Relaxed structures: Cu4CoSn2S7

In Cu4CoSn2S7, every Cu atom was replaced by Li or Au. Each began in the structure of Cu4CoSn2S7, and the atoms and the lattice relaxed within its symmetry.

Cu4CoSn2S7 (C2), spin-polarized, not the ground state, relaxed in HSE06:
{"group": "C2", "cell": {"a": 12.16, "b": 5.445, "c": 8.601, "beta": 98.04}, "sites": [["Co", "2a", 0, 0.0073, 0], ["Cu", "4c", 0.1453, 0.9975, 0.4296], ["Cu", "4c", 0.2131, 0.5009, 0.1437], ["S", "2b", 0, 0.246, 0.5], ["S", "4c", 0.0761, 0.7644, 0.2113], ["S", "4c", 0.146, 0.2447, 0.9344], ["S", "4c", 0.2205, 0.7613, 0.6409], ["Sn", "4c", 0.0758, 0.5175, 0.7216]]}

Li4CoSn2S7 (C2), spin-polarized, relaxed in PBEsol:
{"group": "C2", "cell": {"a": 12.531, "b": 5.508, "c": 8.539, "beta": 96.65}, "sites": [["Co", "2a", 0, 0.0076, 0], ["Li", "4c", 0.1459, 0.9968, 0.43], ["Li", "4c", 0.2154, 0.5019, 0.1433], ["S", "2b", 0, 0.2607, 0.5], ["S", "4c", 0.0714, 0.7749, 0.2001], ["S", "4c", 0.1347, 0.2373, 0.934], ["S", "4c", 0.2152, 0.7483, 0.6442], ["Sn", "4c", 0.072, 0.5197, 0.726]]}

Li4CoSn2S7 (C2), spin-polarized, relaxed in r2SCAN:
{"group": "C2", "cell": {"a": 12.636, "b": 5.56, "c": 8.609, "beta": 96.81}, "sites": [["Co", "2a", 0, 0.0084, 0], ["Li", "4c", 0.1466, 0.9969, 0.4305], ["Li", "4c", 0.2154, 0.5017, 0.1442], ["S", "2b", 0, 0.2641, 0.5], ["S", "4c", 0.0711, 0.7687, 0.2045], ["S", "4c", 0.1364, 0.2434, 0.9306], ["S", "4c", 0.214, 0.7463, 0.6447], ["Sn", "4c", 0.0721, 0.5198, 0.7246]]}

Au4CoSn2S7 (C2), spin-polarized, not the ground state, relaxed in PBEsol:
{"group": "C2", "cell": {"a": 13.189, "b": 6.25, "c": 7.787, "beta": 93.34}, "sites": [["Au", "4c", 0.1585, 0.1977, 0.6071], ["Au", "4c", 0.1869, 0.9661, 0.2081], ["Co", "2a", 0, 0.9325, 0], ["S", "2b", 0, 0.6898, 0.5], ["S", "4c", 0.0629, 0.1994, 0.842], ["S", "4c", 0.1234, 0.6867, 0.0476], ["S", "4c", 0.233, 0.2752, 0.3529], ["Sn", "4c", 0.0661, 0.4507, 0.2814]]}

Au4CoSn2S7 (C2), spin-polarized, not the ground state, relaxed in r2SCAN:
{"group": "C2", "cell": {"a": 13.578, "b": 6.292, "c": 8.027, "beta": 91.69}, "sites": [["Au", "4c", 0.1551, 0.2018, 0.6018], ["Au", "4c", 0.1864, 0.9633, 0.2143], ["Co", "2a", 0, 0.9319, 0], ["S", "2b", 0, 0.6766, 0.5], ["S", "4c", 0.0607, 0.2045, 0.8337], ["S", "4c", 0.1234, 0.6876, 0.0587], ["S", "4c", 0.2259, 0.2769, 0.3495], ["Sn", "4c", 0.0654, 0.4486, 0.2801]]}
